Relaxed crystal structures

K3Hf4Ta2N9 (C2/m), relaxed in r2SCAN:
{"group": "C2/m", "cell": {"a": 5.568, "b": 9.641, "c": 8.985, "beta": 90.05}, "sites": [["K", "2c", 0, 0, 0.5], ["K", "4h", 0, 0.3325, 0.5], ["Ta", "4i", 0.3314, 0, 0.158], ["Hf", "8j", 0.3313, 0.334, 0.15], ["N", "2a", 0, 0, 0], ["N", "4g", 0, 0.3327, 0], ["N", "4i", 0.6526, 0, 0.2648], ["N", "8j", 0.6736, 0.3403, 0.2652]]}

KHf3N4 (R3m), relaxed in r2SCAN:
{"group": "R3m", "cell": {"a": 3.231, "c": 35.759}, "sites": [["K", "3a", 0, 0, 0], ["Hf", "3a", 0, 0, 0.0909], ["Hf", "3a", 0, 0, 0.1723], ["Hf", "3a", 0, 0, 0.5811], ["N", "3a", 0, 0, 0.7317], ["N", "3a", 0, 0, 0.468], ["N", "3a", 0, 0, 0.8747], ["N", "3a", 0, 0, 0.2762]]}

KHf3N4 (P63mc), no spin, relaxed in r2SCAN:
{"group": "P6_3mc", "cell": {"a": 3.234, "c": 23.641}, "sites": [["K", "2b", "1/3", "2/3", 0.5], ["Hf", "2a", 0, 0, 0.1322], ["Hf", "2a", 0, 0, 0.2551], ["Hf", "2b", "1/3", "2/3", 0.8696], ["N", "2b", "1/3", "2/3", 0.0929], ["N", "2b", "1/3", "2/3", 0.6981], ["N", "2b", "1/3", "2/3", 0.309], ["N", "2a", 0, 0, 0.412]]}

K6Hf12N17 (P2/m), relaxed in r2SCAN:
{"group": "P2/m", "cell": {"a": 5.66, "b": 9.802, "c": 9.028, "beta": 89.98}, "sites": [["K", "1c", 0, 0, 0.5], ["K", "2k", 0, 0.3344, 0.5], ["K", "1h", 0.5, 0.5, 0.5], ["K", "2l", 0.5, 0.1672, 0.5], ["Hf", "2m", 0.345, 0, 0.1584], ["Hf", "4o", 0.3311, 0.3329, 0.1555], ["Hf", "2n", 0.8347, 0.5, 0.1551], ["Hf", "4o", 0.8295, 0.1729, 0.1585], ["N", "2i", 0, 0.3353, 0], ["N", "1e", 0.5, 0.5, 0], ["N", "2j", 0.5, 0.1684, 0], ["N", "2m", 0.6715, 0, 0.2601], ["N", "4o", 0.666, 0.3337, 0.265], ["N", "2n", 0.1662, 0.5, 0.2643], ["N", "4o", 0.1651, 0.1647, 0.2601]]}

KHf2TiN4 (R-3m), relaxed in r2SCAN:
{"group": "R-3m", "cell": {"a": 3.187, "c": 34.556}, "sites": [["K", "3a", 0, 0, 0], ["Ti", "3b", 0, 0, 0.5], ["Hf", "6c", 0, 0, 0.2427], ["N", "6c", 0, 0, 0.1321], ["N", "6c", 0, 0, 0.395]]}

KHf2TiN4 (R3m), relaxed in r2SCAN:
{"group": "R3m", "cell": {"a": 3.178, "c": 34.569}, "sites": [["K", "3a", 0, 0, 0], ["Ti", "3a", 0, 0, 0.7533], ["Hf", "3a", 0, 0, 0.4957], ["Hf", "3a", 0, 0, 0.2424], ["N", "3a", 0, 0, 0.3945], ["N", "3a", 0, 0, 0.1262], ["N", "3a", 0, 0, 0.8671], ["N", "3a", 0, 0, 0.6047]]}

BaTh2N3 (P-3m1), no spin, relaxed in r2SCAN:
{"group": "P-3m1", "cell": {"a": 3.742, "c": 9.45}, "sites": [["Ba", "1b", 0, 0, 0.5], ["Th", "2d", "1/3", "2/3", 0.1638], ["N", "1a", 0, 0, 0], ["N", "2d", "2/3", "1/3", 0.2789]]}

BaHf2N3 (P-3m1), relaxed in PBEsol:
{"group": "P-3m1", "cell": {"a": 3.274, "c": 8.953}, "sites": [["Ba", "1b", 0, 0, 0.5], ["Hf", "2d", "1/3", "2/3", 0.1528], ["N", "1a", 0, 0, 0], ["N", "2d", "2/3", "1/3", 0.2679]]}

Ba5Hf12N18 (P-31m), relaxed in r2SCAN:
{"group": "P-31m", "cell": {"a": 5.672, "c": 18.18}, "sites": [["Ba", "1a", 0, 0, 0], ["Ba", "2c", "1/3", "2/3", 0], ["Ba", "2d", "1/3", "2/3", 0.5], ["Hf", "6k", 0.6657, 0, 0.1738], ["Hf", "6k", 0.3291, 0, 0.3276], ["N", "6k", 0.3333, 0, 0.1177], ["N", "2e", 0, 0, 0.2501], ["N", "4h", "1/3", "2/3", 0.2496], ["N", "6k", 0.6611, 0, 0.3814]]}

Ba5Hf12N18 (P-31m), relaxed in LDA:
{"group": "P-31m", "cell": {"a": 5.59, "c": 17.829}, "sites": [["Ba", "1a", 0, 0, 0], ["Ba", "2c", "1/3", "2/3", 0], ["Ba", "2d", "1/3", "2/3", 0.5], ["Hf", "6k", 0.6658, 0, 0.1739], ["Hf", "6k", 0.3293, 0, 0.3275], ["N", "6k", 0.3333, 0, 0.116], ["N", "2e", 0, 0, 0.2501], ["N", "4h", "1/3", "2/3", 0.2498], ["N", "6k", 0.661, 0, 0.383]]}

Ra5Hf12N18 (P-31m), relaxed in r2SCAN:
{"group": "P-31m", "cell": {"a": 5.716, "c": 18.486}, "sites": [["Ra", "1a", 0, 0, 0], ["Ra", "2c", "1/3", "2/3", 0], ["Ra", "2d", "1/3", "2/3", 0.5], ["Hf", "6k", 0.6656, 0, 0.1753], ["Hf", "6k", 0.3291, 0, 0.326], ["N", "6k", 0.3334, 0, 0.1205], ["N", "2e", 0, 0, 0.2501], ["N", "4h", "1/3", "2/3", 0.2494], ["N", "6k", 0.6614, 0, 0.3783]]}

RaHf2N3 (P-3m1), no spin, relaxed in r2SCAN:
{"group": "P-3m1", "cell": {"a": 3.332, "c": 9.204}, "sites": [["Ra", "1b", 0, 0, 0.5], ["Hf", "2d", "1/3", "2/3", 0.1498], ["N", "1a", 0, 0, 0], ["N", "2d", "2/3", "1/3", 0.2583]]}

Ra2Hf6N9 (P-31m), relaxed in r2SCAN:
{"group": "P-31m", "cell": {"a": 5.656, "c": 9.273}, "sites": [["Ra", "2d", "1/3", "2/3", 0.5], ["Hf", "6k", 0.3306, 0, 0.1516], ["N", "1a", 0, 0, 0], ["N", "2c", "1/3", "2/3", 0], ["N", "6k", 0.6616, 0, 0.258]]}

Ba2Hf6N9 (P-31m), relaxed in r2SCAN:
{"group": "P-31m", "cell": {"a": 5.631, "c": 9.105}, "sites": [["Ba", "2d", "1/3", "2/3", 0.5], ["Hf", "6k", 0.3304, 0, 0.1546], ["N", "1a", 0, 0, 0], ["N", "2c", "1/3", "2/3", 0], ["N", "6k", 0.6613, 0, 0.2637]]}

Ra2Hf6N9 (P21/c), relaxed in r2SCAN:
{"group": "P2_1/a", "cell": {"a": 5.639, "b": 9.721, "c": 9.769, "beta": 102.98}, "sites": [["Ra", "4e", 0.2654, 0.1289, 0.5006], ["Hf", "4e", 0.7245, 0.0023, 0.1495], ["Hf", "4e", 0.723, 0.3322, 0.1405], ["Hf", "4e", 0.7254, 0.6653, 0.1562], ["N", "2a", 0, 0, 0], ["N", "4e", -0.0006, 0.3337, -0.0045], ["N", "4e", 0.4317, 0.0031, 0.2512], ["N", "4e", 0.4319, 0.3307, 0.2452], ["N", "4e", 0.4303, 0.6664, 0.2571]]}

Ra2Hf6N9 (P-1), relaxed in r2SCAN:
{"group": "P-1", "cell": {"a": 5.649, "b": 9.731, "c": 9.885, "alpha": 80.86, "beta": 105.31, "gamma": 89.95}, "sites": [["Ra", "2i", 0.2515, 0.1676, 0.4992], ["Ra", "2i", 0.7502, 0.3964, 0.4992], ["Hf", "2i", 0.7384, 0.9782, 0.1477], ["Hf", "2i", 0.733, 0.3092, 0.1476], ["Hf", "2i", 0.7347, 0.6422, 0.1542], ["Hf", "2i", 0.2331, 0.4748, 0.1522], ["Hf", "2i", 0.2371, 0.1432, 0.1451], ["Hf", "2i", 0.2358, 0.8099, 0.1518], ["N", "1a", 0, 0, 0], ["N", "1e", 0.5, 0.5, 0], ["N", "2i", -0.0015, 0.3354, -0.0027], ["N", "2i", 0.4985, 0.1692, -0.0025], ["N", "2i", 0.45, 0.9618, 0.2487], ["N", "2i", 0.4506, 0.2914, 0.2542], ["N", "2i", 0.4529, 0.6253, 0.2616], ["N", "2i", 0.9527, 0.4561, 0.2601], ["N", "2i", 0.95, 0.1269, 0.2471], ["N", "2i", 0.9505, 0.7931, 0.2565]]}
